Orthorhombic Mg2Y3Au3In from first principles

The starting structure is a guess, made by putting other elements into another crystal's structure, and relaxing or resizing it with learned potentials.

How was it computed?
Our DFT code relaxed the cell in r2SCAN, with our DFT code's soft PAW datasets, plane waves to 500 eV, Gaussian smearing of 0.1 eV. That geometry also served for the hybrid HSE06 (our DFT code). A copy was also relaxed with PBEsol (our DFT code) and the machine-learned potential PET-OMat-S.

Computing times, on virtual CPUs of a shared AMD EPYC server
Method | k-points | One run
r2SCAN (our DFT code) | 8×5×5 | 97 s on 1 CPU
r2SCAN (GPAW) | 8×5×5 | not given
PBEsol (our DFT code) | 8×5×5 | 85 s on 1 CPU
r2SCAN+D3(BJ)+SOC (our DFT code) | 8×5×5 | 2.2 min on 2 CPUs
TASK (VASP) | 8×5×5 | not given
HSE06 (our DFT code) | 8×5×5 | 63 s on 8 CPUs
PET-OMat-S | n/a | under 1 s on 1 CPU
One run is the wall time to compute the 9-atom cell from scratch, at fixed geometry with those k-points, plus any analysis of its bands, orbitals and charges, which differs between methods.

HSE06 tends to make a metal's bands too wide and its moments too large, so a GGA is often nearer to measurement. The density of states is a broadened average over interpolated bands, and can be 20% or more from the value at the Fermi level itself.

Where are the atoms?
data_Mg2Y3Au3In
_symmetry_space_group_name_H-M 'Amm2'
_symmetry_Int_Tables_number 38
_cell_length_a 3.979
_cell_length_b 13.239
_cell_length_c 7.736
_cell_angle_alpha 90
_cell_angle_beta 90
_cell_angle_gamma 90
loop_
_atom_site_label
_atom_site_fract_x
_atom_site_fract_y
_atom_site_fract_z
Mg1 0.5 0.1248 0.2901
Y1 0 0 0.0014
Y2 0 0.2965 0.1213
In1 0.5 0 0.6671
Au1 0 0 0.3989
Au2 0.5 0.3301 0.4208

What does the calculation predict?
Property | Method and value
Formation energy (eV/atom) | r2SCAN gives −0.809, PBEsol gives −0.752, PET-OMat-S gives −0.739
Volume per atom (Å³) | r2SCAN gives 22.64, PBEsol gives 22.05, PET-OMat-S gives 23.09
Bulk modulus (GPa) | PBEsol gives 84, PET-OMat-S gives 71
Density of states at E_F (states/eV per atom) | r2SCAN gives 0.65, HSE06 gives 0.55, PBEsol gives 0.68
Shear modulus (GPa) | PBEsol gives 34, PET-OMat-S gives 28
Debye temperature from elasticity (K) | PBEsol gives 237, PET-OMat-S gives 215

It has no band gap in r2SCAN. It has none in HSE06 either.

What is known of its stability?
At 0 K, PBEsol finds no imaginary vibration at the zone centre.